Relaxed surfaces of TiGa2Rh3 (Cmmm)

Miller indices refer to the conventional cell with roughly a = 12.3 Å, b = 4.2 Å, c = 3.2 Å. A slab's termination, or an adsorbate's site, needn't be the most stable one. Unless it was free, the lattice is the bulk crystal's, which may come from another functional.

A (100) slab (4 Ga, 6 Rh and 2 Ti atoms), relaxed in RPBE:
12
Lattice="3.3447 0 0 0 4.2192 0 0 0 25.0255" pbc="T T F"
Ga 0 2.11 7.245
Rh 1.672 0 7.418
Ti 0 0 9.331
Rh 1.672 2.11 9.428
Ga 0 2.11 11.435
Rh 1.672 0 11.489
Rh 1.672 2.11 13.536
Ga 0 0 13.591
Rh 1.672 0 15.597
Ti 0 2.11 15.694
Rh 1.672 2.11 17.607
Ga 0 0 17.781

A (100) slab with CO added as an adsorbate (1 C, 8 Ga, 1 O, 12 Rh and 4 Ti atoms), relaxed in RPBE with the first 16 atoms held:
26
Lattice="3.3447 4.2192 0 -3.3447 4.2192 0 0 0 25.0255" pbc="T T F"
Ga 0 2.11 5.995
Ga 0 6.329 5.995
Rh -1.672 4.219 6.168
Rh 1.672 4.219 6.168
Ti 0 0 8.081
Ti 0 4.219 8.081
Rh -1.672 2.11 8.178
Rh 1.672 2.11 8.178
Ga 0 2.11 10.185
Rh -1.672 4.219 10.239
Rh 1.672 4.219 10.239
Ga 0 6.329 10.185
Ga 0 0 12.341
Rh -1.672 2.11 12.286
Rh 1.672 2.11 12.286
Ga 0 4.219 12.341
Ti 0.03 2.11 14.405
Rh -1.672 4.119 14.367
Rh 1.672 4.32 14.367
Ti -0.03 6.329 14.405
Rh 1.672 2.11 16.274
Ga 0 0 16.489
Ga 0 4.22 16.489
Rh -1.672 2.111 16.625
C 1.672 6.326 18.52
O 1.672 6.324 19.679
